Relaxed structures from a DFT study of a vacancy of O in SiO2 (P3221)

They can include metastable forms and reference structures, such as a clean host or a free molecule. Learned potentials proposed many of the starting structures, and made any amorphous part.

A periodic cell (O95Si48, charge +2), relaxed in HSE06:
143
Lattice="-12.4556 4.3147 0 -2.4911 -12.9442 0 7.4733 4.3147 10.9336" pbc="T T T"
Si -11.108 -2.068 0.021
Si -6.06 -2.129 0.008
Si -8.622 2.214 0.024
Si -1.148 -2.101 0.092
O -2.226 -6.275 0.464
O -12.19 2.761 0.592
O -4.728 -10.439 0.665
O -7.206 -6.151 0.655
O -12.187 -6.137 0.678
O -4.56 -1.999 0.677
O -9.659 -1.83 0.69
O -7.254 2.491 0.815
O -2.237 -11.155 1.103
O -9.689 -6.892 1.082
O -4.711 -6.833 1.105
O -9.77 1.767 1.082
O -4.735 1.797 1.107
O -7.119 -2.457 1.176
O -12.183 -2.413 1.185
O -1.974 -2.701 1.533
Si -1.237 -6.533 1.703
Si -11.16 2.201 1.728
Si -3.654 -10.84 1.798
Si -11.11 -6.611 1.771
Si -6.147 -6.576 1.791
Si -8.581 -2.226 1.819
Si -6.129 2.044 1.881
Si -3.65 -2.274 1.961
O 0.494 -3.411 2.302
O -11.596 -7.939 2.531
O -9.045 -3.602 2.536
O -6.613 -7.915 2.55
O -1.645 -7.797 2.594
O -1.368 -5.193 2.635
O -6.547 0.666 2.616
O -1.648 0.773 2.57
Si -1.023 -3.654 2.742
O -4.059 -3.617 2.707
O -3.518 -9.636 2.855
O -10.957 -5.416 2.854
O -6.035 -5.365 2.857
O -8.514 -1.064 2.932
O 1.45 -1.053 2.911
O -3.505 -1.01 2.913
O -5.976 3.211 2.978
Si -2.617 -8.56 3.634
Si -10.006 -4.357 3.556
Si -10.064 4.353 3.646
Si -7.563 -8.594 3.663
Si -5.153 -4.324 3.692
Si -7.569 0.011 3.681
Si -2.614 0.124 3.677
O -1.374 -3.055 4.162
O -8.532 -7.473 4.309
O -11.022 -3.234 4.261
O -6.091 -3.171 4.301
O -8.514 1.148 4.315
O 1.444 1.15 4.319
O -3.589 -7.499 4.352
O -3.582 1.204 4.355
O -1.701 -9.28 4.75
O -9.206 -4.981 4.803
O -1.719 -0.573 4.824
O -9.171 3.65 4.783
O -4.169 3.711 4.838
O -4.338 -5.039 4.871
O -6.769 -0.722 4.881
Si -1.284 -2.004 5.415
Si 1.269 2.29 5.443
Si -8.694 -6.375 5.469
Si -3.813 -6.415 5.515
Si -6.201 -2.094 5.499
Si -8.671 2.276 5.459
Si -3.702 2.328 5.52
Si 1.381 -7.005 5.718
O 0.206 -1.941 6.007
O 2.697 2.598 6.146
O -7.298 -6.073 6.202
O -4.775 -1.824 6.184
O -7.274 2.543 6.209
O -2.278 2.558 6.237
O -2.427 -6.091 6.271
O 0.03 -6.78 6.411
O -9.771 -2.269 6.433
O 2.694 -2.564 6.526
O -4.862 -6.967 6.599
O -7.202 -2.711 6.618
O -2.282 -2.516 6.56
O -4.777 1.836 6.616
O 0.213 1.794 6.553
O -7.29 6.087 6.556
Si 1.254 -2.298 7.191
Si -6.251 -6.589 7.317
Si -1.333 -6.567 7.323
Si -3.695 -2.273 7.3
Si -1.19 2.043 7.313
Si -6.21 2.05 7.317
Si 3.744 2.059 7.252
Si -8.52 -2.526 7.492
O 0.8 -3.66 7.923
O -1.649 -7.979 7.997
O -4.145 -3.652 7.997
O -6.696 0.661 7.975
O -1.697 0.677 7.996
O 3.232 0.717 7.959
O -4.334 5.041 8.038
O -8.917 -3.845 8.322
O 1.346 -1.094 8.265
O 3.905 3.255 8.335
O 3.989 -5.554 8.419
O -1.041 -5.451 8.418
O -6.031 -5.441 8.421
O -3.559 -1.121 8.416
O -0.98 3.143 8.478
O -6.098 3.163 8.488
Si 2.317 -0.062 9.035
Si -5.068 -4.353 9.116
Si -0.104 -4.317 9.085
Si -7.587 -0.067 9.098
Si -2.618 -0.019 9.124
Si 2.32 -8.722 9.237
Si -0.026 4.239 9.16
Si -5.141 4.253 9.173
O 1.426 -7.511 9.785
O 3.805 -3.372 9.756
O -6.011 -3.25 9.82
O -1.049 -3.21 9.754
O 1.428 1.001 9.858
O -3.558 1.06 9.87
O -0.942 5.333 9.899
O -6.069 5.298 10.024
O 3.283 -0.82 10.079
O -4.119 -5.073 10.208
O 0.83 -4.996 10.208
O -6.623 -0.709 10.218
O -1.664 -0.705 10.23
O -4.104 3.599 10.213
O 1.008 3.564 10.211
O 5.416 3.403 10.502
Si 3.754 -2.166 10.819
Si 1.305 -6.357 10.923
Si -6.143 -2.078 10.92
Si -1.165 -2.079 10.896

A periodic cell (O95Si48), relaxed in HSE06:
143
Lattice="-12.4556 4.3147 0 -2.4911 -12.9442 0 7.4733 4.3147 10.9336" pbc="T T T"
Si -13.685 -6.367 0.012
Si -3.711 -6.418 0.044
Si -1.198 -2.059 0.012
O -4.754 -10.403 0.694
O -2.273 -6.226 0.74
O -7.251 -6.099 0.704
O -12.276 -6.044 0.709
O -9.75 -1.779 0.74
O -4.726 -1.831 0.701
O -12.214 2.519 0.681
O -7.208 2.543 0.72
O -9.78 -6.679 0.964
O -12.223 -2.646 1.016
O -2.282 -11.151 1.134
O -7.241 -2.486 1.11
O -9.704 1.828 1.063
O -4.732 1.785 1.122
O -4.779 -6.848 1.167
O -2.237 -2.524 1.154
Si -3.707 -10.879 1.824
Si -1.144 -6.668 1.807
Si -6.209 -6.564 1.846
Si -11.164 -6.512 1.771
Si -3.675 -2.279 1.836
Si -8.659 -2.239 1.832
Si -11.121 2.071 1.779
Si -6.15 2.05 1.835
O -11.631 -7.882 2.492
O -9.116 -3.613 2.533
O -4.163 -3.642 2.539
O -11.555 0.686 2.475
O -6.644 0.677 2.516
O -1.71 0.698 2.514
O -1.587 -8.003 2.604
O -6.686 -7.921 2.567
O -3.567 -9.721 2.935
O -0.947 -5.463 2.863
O -11.002 -5.398 2.919
O -3.566 -1.117 2.947
O 1.462 -1.081 2.889
O -6.079 -5.395 2.95
O -8.531 -1.09 2.953
O -6.002 3.176 2.982
Si -10.055 -4.318 3.637
Si -0.038 -4.34 3.573
Si -7.586 0.014 3.645
Si -2.615 -0.018 3.639
Si -10.076 4.349 3.605
Si -7.565 -8.662 3.698
Si -2.605 -8.663 3.676
Si -5.118 -4.31 3.655
O -3.524 -7.505 4.311
O -0.979 -3.226 4.253
O -8.51 1.14 4.326
O -8.518 -7.587 4.425
O -11.006 -3.235 4.352
O -6.035 -3.187 4.355
O -3.541 1.069 4.372
O 1.407 1.084 4.35
O -9.122 -5.037 4.737
O 0.875 -5.014 4.718
O -1.654 -0.725 4.725
O -9.139 3.655 4.72
O -4.197 -5.012 4.776
O -6.673 -0.675 4.78
O -4.106 3.587 4.793
O -1.808 -9.407 4.867
Si 1.316 -6.378 5.449
Si -1.173 -2.11 5.394
Si -8.677 2.293 5.439
Si -8.679 -6.389 5.49
Si -3.69 -6.382 5.452
Si -6.172 -2.037 5.477
Si -3.701 2.195 5.512
Si 1.19 2.158 5.54
O -7.277 -6.113 6.229
O -2.282 -6.106 6.182
O -9.72 -1.822 6.163
O -4.751 -1.754 6.173
O 0.192 -1.81 6.195
O -7.289 2.576 6.196
O -2.336 2.353 6.347
O 2.598 2.451 6.267
O -2.287 -2.65 6.424
O -4.771 -6.892 6.532
O 2.694 -2.507 6.528
O -4.847 1.734 6.541
O 0.223 -6.81 6.551
O -7.227 -2.515 6.601
O 0.129 1.593 6.636
O -7.308 6.132 6.567
Si -3.592 -2.145 7.22
Si -1.194 -6.57 7.277
Si -6.144 -6.536 7.294
Si -8.662 -2.276 7.29
Si 1.295 -2.27 7.279
Si 3.746 2.044 7.321
Si -6.22 2.079 7.292
Si -1.249 1.886 7.467
O 3.314 -7.957 7.996
O -1.656 -7.95 7.968
O 0.843 -3.649 7.978
O -6.733 0.744 8.029
O -3.207 -0.824 8.058
O 3.344 0.669 8.059
O -4.118 5.097 8.101
O -4.08 -3.353 8.157
O -5.898 -5.296 8.291
O -1.058 -5.418 8.399
O 3.889 -5.425 8.398
O 1.449 -1.122 8.405
O 3.899 3.221 8.413
O -5.996 3.253 8.371
O -1.002 3.157 8.452
Si -2.33 0.24 8.908
Si 2.363 -8.633 9.113
Si -0.116 -4.311 9.095
Si -5.028 -4.227 9.119
Si -7.652 -0.002 9.12
Si 2.382 -0.032 9.144
Si -5.091 4.339 9.137
Si -0.072 4.298 9.105
O -3.394 1.168 9.722
O 1.437 -7.51 9.803
O 3.842 -3.253 9.85
O -1.035 -3.17 9.762
O 1.427 1.071 9.832
O -6.073 5.406 9.837
O -0.992 5.418 9.809
O -6.054 -3.245 9.875
O -1.474 -0.594 10.022
O -4.09 -4.989 10.186
O 0.79 -5 10.237
O -6.704 -0.708 10.213
O 0.887 3.624 10.214
O 5.773 3.613 10.24
O 3.3 -0.729 10.274
O -4.19 3.618 10.261
Si -1.162 -1.965 10.83
Si 1.297 -6.363 10.927
Si -3.657 2.239 10.901
Si 1.32 2.25 10.932
Si -1.137 6.592 10.906

A periodic cell (O95Si48, charge +2), relaxed in DD-r2SCAN (41.7% exact exchange):
143
Lattice="-12.2604 4.2471 0 -2.4521 -12.7414 0 7.3562 4.2471 10.7833" pbc="T T T"
Si -10.927 -1.999 0.013
Si -8.483 2.222 0.02
Si -1.12 -2.027 0.078
O -2.156 -6.161 0.416
O -4.601 -10.269 0.616
O -11.942 -6.034 0.611
O -7.042 -6.036 0.604
O -4.467 -1.937 0.618
O -9.475 -1.78 0.648
O -11.961 2.703 0.579
O -7.086 2.466 0.741
O -2.145 -10.962 1.132
O -9.485 -6.771 1.101
O -4.592 -6.721 1.126
O -9.563 1.755 1.12
O -4.607 1.786 1.134
O -11.961 -2.375 1.188
O -6.977 -2.427 1.174
O -1.937 -2.651 1.497
Si -10.923 -6.525 1.736
Si -1.212 -6.446 1.669
Si -10.967 2.148 1.728
Si -3.58 -10.687 1.776
Si -6.04 -6.486 1.766
Si -8.439 -2.21 1.787
Si -6.023 2.006 1.847
Si -3.597 -2.242 1.907
O 0.49 -3.394 2.264
O -11.444 -7.855 2.442
O -6.544 -7.824 2.473
O -1.649 -7.715 2.513
O -8.933 -3.587 2.45
O -6.474 0.629 2.534
O -1.634 0.717 2.493
O -1.375 -5.131 2.609
O -4.027 -3.587 2.61
Si -1.018 -3.607 2.699
O -3.497 -9.525 2.867
O -10.823 -5.371 2.85
O -5.97 -5.317 2.862
O -8.396 -1.091 2.928
O 1.391 -1.06 2.921
O -3.481 -1.02 2.894
O -5.924 3.138 2.97
Si -9.887 -4.284 3.499
Si -7.481 -8.449 3.61
Si -2.609 -8.416 3.586
Si -5.096 -4.241 3.634
Si -7.474 0.018 3.625
Si -2.596 0.124 3.618
Si -9.931 4.3 3.594
O -1.367 -2.982 4.094
O -8.43 -7.308 4.219
O -10.878 -3.14 4.166
O -6.016 -3.073 4.207
O -8.407 1.169 4.219
O 1.411 1.194 4.226
O -3.57 -7.328 4.25
O -3.542 1.231 4.253
O -1.698 -9.074 4.729
O -9.039 3.644 4.744
O -9.095 -4.853 4.766
O -4.272 -4.895 4.828
O -6.671 -0.658 4.84
O -1.718 -0.537 4.782
O -4.133 3.698 4.797
Si -1.248 -1.955 5.344
Si -3.728 -6.268 5.43
Si -8.548 -6.238 5.395
Si -6.081 -2.024 5.418
Si -8.522 2.271 5.378
Si -3.631 2.321 5.435
Si 1.266 2.298 5.374
Si 1.4 -6.844 5.611
O 0.245 -1.892 5.893
O -4.64 -1.779 6.048
O 2.703 2.582 6.037
O -7.132 -5.961 6.07
O -2.311 -5.983 6.113
O -7.109 2.509 6.078
O -2.196 2.533 6.104
O -9.533 -2.152 6.239
O 0.114 -6.684 6.41
O -2.195 -2.48 6.511
O 2.694 -2.507 6.47
O 0.258 1.779 6.501
O -7.128 6.016 6.515
O -4.722 -6.815 6.552
O -7.024 -2.646 6.566
O -4.654 1.806 6.553
Si 1.243 -2.279 7.092
Si -6.138 -6.489 7.211
Si -1.294 -6.477 7.217
Si -3.623 -2.253 7.197
Si -6.097 2.002 7.208
Si -1.163 2 7.207
Si 3.693 2.006 7.161
Si -8.377 -2.478 7.364
O -1.67 -7.883 7.842
O -4.114 -3.626 7.848
O 0.76 -3.648 7.766
O -6.61 0.621 7.829
O -1.693 0.634 7.839
O 3.155 0.647 7.782
O -4.277 4.929 7.872
O -8.858 -3.806 8.106
O 1.291 -1.122 8.201
O -5.982 -5.378 8.348
O -1.064 -5.395 8.346
O -3.527 -1.135 8.334
O 3.796 3.129 8.307
O 3.905 -5.498 8.353
O -6.023 3.09 8.389
O -1.009 3.067 8.395
Si 2.249 -0.052 8.904
Si -5.032 -4.266 8.99
Si -0.13 -4.244 8.956
Si -7.497 -0.051 8.974
Si -2.601 -0.009 8.992
Si -5.086 4.203 9.032
Si -0.077 4.192 9.028
Si 2.25 -8.577 9.104
O 1.376 -7.353 9.619
O 3.714 -3.259 9.577
O -5.964 -3.136 9.636
O -1.051 -3.109 9.581
O -3.523 1.099 9.688
O 1.379 1.058 9.655
O -0.982 5.314 9.71
O -6.004 5.28 9.825
O 3.2 -0.743 9.99
O -4.098 -4.927 10.114
O 0.801 -4.87 10.096
O -6.547 -0.632 10.123
O -1.658 -0.641 10.12
O -4.072 3.601 10.107
O 0.941 3.575 10.108
O 5.365 3.438 10.38
Si 3.701 -2.096 10.669
Si -1.129 -2.011 10.742
Si 1.302 -6.226 10.771
Si -6.036 -2.003 10.766
Si 1.388 2.193 10.774

A periodic cell (O95Si48), relaxed in DD-r2SCAN (41.7% exact exchange):
143
Lattice="-12.2604 4.2471 0 -2.4521 -12.7414 0 7.3562 4.2471 10.7833" pbc="T T T"
Si -3.645 -6.286 0.04
Si -13.471 -6.235 0.019
Si -6.049 -1.997 -0.001
Si -1.168 -1.998 0.01
O -11.979 2.483 0.639
O -4.636 -10.247 0.653
O -2.194 -6.116 0.685
O -7.085 -6.006 0.661
O -12.041 -5.948 0.656
O -4.61 -1.787 0.656
O -9.547 -1.74 0.686
O -7.052 2.516 0.672
O -9.58 -6.574 1.004
O -11.986 -2.593 1.05
O -7.081 -2.449 1.134
O -9.505 1.793 1.089
O -4.618 1.755 1.142
O -2.201 -10.974 1.172
O -4.653 -6.747 1.189
O -2.164 -2.484 1.165
Si -3.643 -10.734 1.809
Si -1.124 -6.579 1.785
Si -6.096 -6.491 1.822
Si -10.985 -6.429 1.751
Si -3.609 -2.264 1.808
Si -8.513 -2.225 1.803
Si -10.935 2.011 1.756
Si -6.048 1.999 1.809
O -11.481 -7.796 2.426
O -9.005 -3.6 2.449
O -11.397 0.623 2.398
O -6.577 0.631 2.442
O -1.602 -7.915 2.529
O -6.598 -7.85 2.493
O -4.13 -3.624 2.463
O -1.706 0.642 2.455
O -3.552 -9.608 2.941
O -0.971 -5.413 2.873
O -10.868 -5.348 2.921
O -3.535 -1.143 2.948
O 1.415 -1.114 2.894
O -6.006 -5.359 2.952
O -8.427 -1.117 2.953
O -5.94 3.088 2.978
Si -0.07 -4.268 3.524
Si -7.478 -8.525 3.646
Si -2.6 -8.527 3.63
Si -9.932 -4.243 3.584
Si -5.066 -4.244 3.605
Si -7.5 0.012 3.595
Si -2.609 -0.018 3.599
Si -9.948 4.276 3.561
O -0.99 -3.119 4.142
O -3.5 -7.352 4.228
O -10.859 -3.124 4.245
O -8.414 1.153 4.235
O -8.414 -7.415 4.311
O -5.975 -3.105 4.259
O -3.529 1.094 4.274
O 1.35 1.097 4.263
O -9.011 -4.904 4.712
O -4.147 -4.888 4.746
O 0.829 -4.88 4.698
O -1.667 -0.668 4.721
O -6.587 -0.623 4.744
O -9.016 3.637 4.695
O -1.796 -9.221 4.831
O -4.08 3.573 4.772
Si -1.138 -2.053 5.319
Si -8.529 -6.258 5.41
Si -3.614 -6.253 5.382
Si 1.313 -6.243 5.374
Si -6.06 -1.982 5.398
Si -3.633 2.185 5.439
Si -8.524 2.277 5.368
Si 1.186 2.148 5.465
O -9.511 -1.782 6.035
O -4.619 -1.728 6.03
O -7.106 -6.009 6.089
O -2.185 -6.007 6.051
O 0.25 -1.779 6.06
O 2.614 2.418 6.133
O -7.11 2.525 6.06
O -2.239 2.318 6.201
O -2.188 -2.623 6.38
O -4.637 -6.763 6.499
O 0.281 -6.699 6.507
O 2.713 -2.46 6.496
O -4.707 1.709 6.518
O -7.134 6.036 6.521
O -7.061 -2.466 6.552
O 0.182 1.578 6.591
Si -3.523 -2.146 7.116
Si -6.042 -6.461 7.196
Si -1.152 -6.483 7.177
Si -8.512 -2.258 7.189
Si 1.291 -2.249 7.183
Si -6.111 2.016 7.199
Si 3.706 1.991 7.219
Si -1.218 1.849 7.362
O -1.64 -7.857 7.827
O 3.236 -7.871 7.842
O 0.808 -3.622 7.839
O 3.268 0.617 7.907
O -6.655 0.677 7.874
O -4.096 4.952 7.922
O -4.065 -3.367 7.982
O -3.179 -0.861 8
O -1.065 -5.363 8.32
O 3.795 -5.383 8.328
O -5.865 -5.275 8.253
O 1.388 -1.131 8.328
O 3.814 3.131 8.337
O -5.956 3.151 8.313
O -1.019 3.099 8.363
Si -2.32 0.24 8.791
Si 2.3 -8.493 8.986
Si -5.002 -4.161 9
Si -0.14 -4.237 8.975
Si -7.57 0.002 8.998
Si 2.312 -0.021 9.018
Si -5.049 4.266 9.007
Si -0.1 4.25 8.979
O 1.387 -7.351 9.63
O -1.047 -3.08 9.597
O -3.38 1.186 9.56
O -1.004 5.399 9.625
O -6.007 -3.133 9.694
O 3.749 -3.144 9.665
O 1.381 1.114 9.654
O -6 5.372 9.658
O -1.47 -0.536 9.931
O 0.758 -4.878 10.135
O -4.071 -4.85 10.105
O -6.643 -0.64 10.132
O 0.834 3.623 10.118
O 5.664 3.608 10.135
O 3.213 -0.665 10.176
O -4.152 3.604 10.153
Si -1.131 -1.911 10.69
Si 1.286 -6.242 10.778
Si -3.593 2.232 10.753
Si -1.113 6.525 10.757

A periodic cell (O95Si48, charge +2), relaxed in r2SCAN:
143
Lattice="-12.2978 4.2601 0 -2.4596 -12.7802 0 7.3787 4.2601 10.8319" pbc="T T T"
Si -10.959 -1.993 0.009
Si -8.505 2.244 0.017
Si -1.114 -2.019 0.064
O -2.14 -6.163 0.402
O -4.59 -10.29 0.598
O -11.954 -6.043 0.588
O -7.038 -6.04 0.589
O -4.469 -1.923 0.594
O -9.484 -1.771 0.629
O -11.971 2.706 0.571
O -7.075 2.484 0.708
O -9.489 -6.797 1.131
O -2.126 -11.003 1.164
O -4.582 -6.747 1.161
O -6.981 -2.453 1.198
O -11.977 -2.397 1.211
O -9.559 1.751 1.155
O -4.593 1.779 1.169
O -1.939 -2.663 1.495
Si -10.956 -6.558 1.743
Si -1.21 -6.48 1.678
Si -10.989 2.137 1.746
Si -3.588 -10.734 1.787
Si -6.057 -6.518 1.779
Si -8.466 -2.231 1.794
Si -3.618 -2.259 1.906
Si -6.04 2.001 1.852
O 0.51 -3.445 2.271
O -11.486 -7.913 2.427
O -8.975 -3.632 2.433
O -6.575 -7.884 2.457
O -1.658 -7.779 2.499
O -6.509 0.603 2.518
O -1.645 0.679 2.477
O -4.06 -3.632 2.583
O -1.39 -5.173 2.653
Si -1.014 -3.635 2.716
O -3.535 -9.582 2.913
O -10.89 -5.411 2.892
O -6.019 -5.362 2.914
O -3.524 -1.046 2.93
O -8.447 -1.121 2.967
O 1.369 -1.083 2.962
O -5.977 3.129 3.005
Si -9.937 -4.303 3.515
Si -7.521 -8.48 3.625
Si -2.63 -8.448 3.605
Si -7.513 0.014 3.641
Si -2.615 0.114 3.631
Si -9.974 4.311 3.611
Si -5.124 -4.258 3.653
O -1.373 -2.999 4.12
O -8.478 -7.315 4.219
O -3.601 -7.332 4.244
O -10.94 -3.133 4.167
O -6.054 -3.07 4.214
O -8.461 1.183 4.219
O 1.396 1.216 4.222
O -3.57 1.244 4.25
O -1.707 -9.075 4.777
O -9.132 -4.843 4.81
O -1.722 -0.525 4.818
O -9.07 3.68 4.787
O -4.154 3.728 4.835
O -4.27 -4.876 4.867
O -6.691 -0.633 4.88
Si -3.717 -6.271 5.45
Si -8.565 -6.248 5.422
Si -6.086 -2.017 5.442
Si -1.239 -1.957 5.375
Si -8.543 2.285 5.403
Si 1.278 2.313 5.401
Si -3.635 2.332 5.456
Si 1.433 -6.858 5.632
O 0.277 -1.885 5.904
O -4.618 -1.77 6.048
O 2.741 2.596 6.047
O -7.12 -5.969 6.071
O -2.262 -5.997 6.099
O -7.099 2.523 6.075
O -2.174 2.551 6.103
O -9.509 -2.097 6.202
O 0.169 -6.723 6.499
O 2.733 -2.523 6.53
O -4.692 -6.828 6.605
O -7.007 -2.649 6.626
O -2.169 -2.499 6.569
O -4.637 1.793 6.603
O 0.288 1.771 6.555
O -7.117 6.027 6.575
Si 1.257 -2.297 7.132
Si -6.14 -6.516 7.239
Si -3.626 -2.269 7.23
Si -6.106 1.998 7.236
Si -1.162 1.996 7.236
Si 3.713 1.999 7.198
Si -1.285 -6.511 7.253
Si -8.399 -2.47 7.385
O 0.757 -3.69 7.783
O -6.634 0.599 7.845
O -1.703 0.607 7.849
O 3.164 0.613 7.794
O -1.688 -7.935 7.855
O -4.134 -3.663 7.861
O -4.276 4.912 7.873
O -8.921 -3.825 8.084
O 1.275 -1.147 8.27
O 3.885 -5.518 8.415
O -6.025 -5.412 8.41
O -1.097 -5.427 8.409
O -3.561 -1.155 8.396
O -6.058 3.087 8.436
O 3.781 3.109 8.381
O -1.043 3.059 8.452
Si 2.244 -0.049 8.948
Si -5.064 -4.275 9.032
Si -0.146 -4.257 8.999
Si -7.535 -0.041 9.019
Si -2.62 -0.007 9.031
Si 2.243 -8.597 9.136
Si -5.108 4.221 9.061
Si -0.102 4.209 9.068
O 1.356 -7.361 9.646
O 3.702 -3.24 9.604
O -1.077 -3.098 9.607
O -6.012 -3.125 9.657
O -3.557 1.124 9.704
O 1.356 1.09 9.667
O -1.024 5.354 9.722
O -6.044 5.326 9.823
O 3.202 -0.704 10.073
O -4.121 -4.906 10.187
O 0.794 -4.86 10.167
O -6.578 -0.603 10.193
O -1.667 -0.612 10.189
O -4.094 3.646 10.174
O 0.922 3.621 10.181
O 5.408 3.497 10.432
Si 3.715 -2.083 10.726
Si 1.31 -6.237 10.824
Si -6.053 -1.996 10.815
Si -1.128 -2.003 10.793
Si 1.385 2.214 10.818

A periodic cell (O95Si48), relaxed in r2SCAN:
143
Lattice="-12.2978 4.2601 0 -2.4596 -12.7802 0 7.3787 4.2601 10.8319" pbc="T T T"
Si -3.646 -6.294 0.037
Si -13.504 -6.241 0.019
Si -6.06 -1.991 0
Si -1.163 -1.994 0.007
O -4.621 -10.273 0.633
O -12.044 -5.959 0.63
O -7.071 -6.016 0.638
O -4.596 -1.778 0.638
O -11.987 2.498 0.618
O -2.171 -6.121 0.661
O -9.545 -1.729 0.662
O -7.046 2.536 0.651
O -9.575 -6.607 1.044
O -11.993 -2.602 1.086
O -9.504 1.784 1.124
O -2.176 -11.012 1.203
O -4.634 -6.782 1.215
O -7.073 -2.469 1.164
O -2.143 -2.504 1.187
O -4.605 1.75 1.168
Si -3.645 -10.777 1.818
Si -1.123 -6.603 1.796
Si -11.011 -6.46 1.762
Si -6.103 -6.525 1.827
Si -3.611 -2.28 1.814
Si -8.533 -2.242 1.809
Si -10.962 2.003 1.767
Si -6.062 1.996 1.815
O -11.522 -7.849 2.417
O -9.043 -3.639 2.432
O -11.437 0.593 2.389
O -6.604 0.606 2.429
O -1.709 0.615 2.448
O -1.614 -7.964 2.521
O -6.62 -7.907 2.475
O -4.145 -3.663 2.451
O -1.006 -5.441 2.916
O 1.394 -1.138 2.932
O -3.59 -9.654 2.977
O -10.93 -5.381 2.959
O -6.041 -5.399 2.987
O -3.561 -1.166 2.983
O -8.474 -1.141 2.989
O -5.984 3.08 3.012
Si -0.086 -4.278 3.544
Si -2.622 -8.551 3.648
Si -9.978 -4.252 3.598
Si -5.092 -4.258 3.619
Si -7.534 0.011 3.61
Si -2.627 -0.016 3.617
Si -9.993 4.287 3.58
Si -7.515 -8.549 3.657
O -1.016 -3.102 4.134
O -3.535 -7.355 4.227
O -10.916 -3.109 4.239
O -8.463 1.172 4.232
O -8.463 -7.413 4.296
O -6.021 -3.101 4.251
O -3.565 1.119 4.266
O 1.328 1.117 4.262
O 0.82 -4.862 4.749
O -9.051 3.674 4.743
O -9.046 -4.885 4.755
O -4.162 -4.871 4.792
O -6.609 -0.597 4.785
O -1.681 -0.637 4.774
O -4.101 3.615 4.814
O -1.809 -9.221 4.876
Si -1.133 -2.045 5.345
Si -8.548 -6.263 5.429
Si -3.617 -6.259 5.408
Si 1.322 -6.248 5.401
Si -6.074 -1.981 5.417
Si -8.543 2.292 5.394
Si -3.64 2.205 5.46
Si 1.194 2.165 5.491
O -9.513 -1.773 6.039
O -4.605 -1.733 6.025
O -7.098 -6.018 6.087
O -2.16 -6.015 6.053
O 0.286 -1.771 6.061
O 2.65 2.438 6.134
O -7.1 2.542 6.062
O -2.216 2.339 6.198
O -2.161 -2.643 6.435
O -4.62 -6.788 6.557
O 0.312 -6.732 6.563
O -7.056 -2.483 6.602
O 2.754 -2.481 6.554
O 0.209 1.574 6.646
O -4.69 1.705 6.574
O -7.126 6.043 6.57
Si -3.529 -2.172 7.146
Si -6.057 -6.495 7.227
Si -1.148 -6.513 7.211
Si -8.532 -2.275 7.221
Si 1.304 -2.266 7.216
Si -6.123 2.008 7.231
Si 3.726 1.986 7.249
Si -1.221 1.846 7.395
O -1.65 -7.909 7.842
O -9.057 -3.664 7.852
O 0.805 -3.66 7.853
O -6.678 0.642 7.88
O 3.275 0.588 7.917
O -4.117 4.926 7.921
O -4.087 -3.424 7.985
O -3.22 -0.886 8.066
O -5.921 -5.321 8.325
O -1.09 -5.397 8.381
O 3.786 -5.421 8.391
O 1.369 -1.151 8.389
O -6.003 3.136 8.38
O -1.049 3.099 8.423
O 3.807 3.12 8.398
Si -2.345 0.241 8.833
Si 2.297 -8.519 9.025
Si -0.152 -4.25 9.017
Si -5.038 -4.18 9.041
Si -7.603 0.001 9.037
Si -5.079 4.276 9.044
Si -0.114 4.266 9.021
Si 2.309 -0.02 9.058
O 1.369 -7.357 9.649
O -1.074 -3.074 9.621
O -3.423 1.205 9.588
O -1.033 5.438 9.645
O -6.052 -3.12 9.711
O 3.742 -3.132 9.681
O 1.368 1.139 9.675
O -6.037 5.411 9.671
O -1.481 -0.51 10.003
O 0.759 -4.866 10.203
O -4.098 -4.836 10.181
O -6.665 -0.608 10.203
O 3.22 -0.637 10.244
O -4.17 3.646 10.222
O 5.682 3.65 10.204
O 0.829 3.664 10.189
Si -1.126 -1.909 10.743
Si 1.297 -6.252 10.826
Si -3.598 2.254 10.805
Si -1.113 6.556 10.809
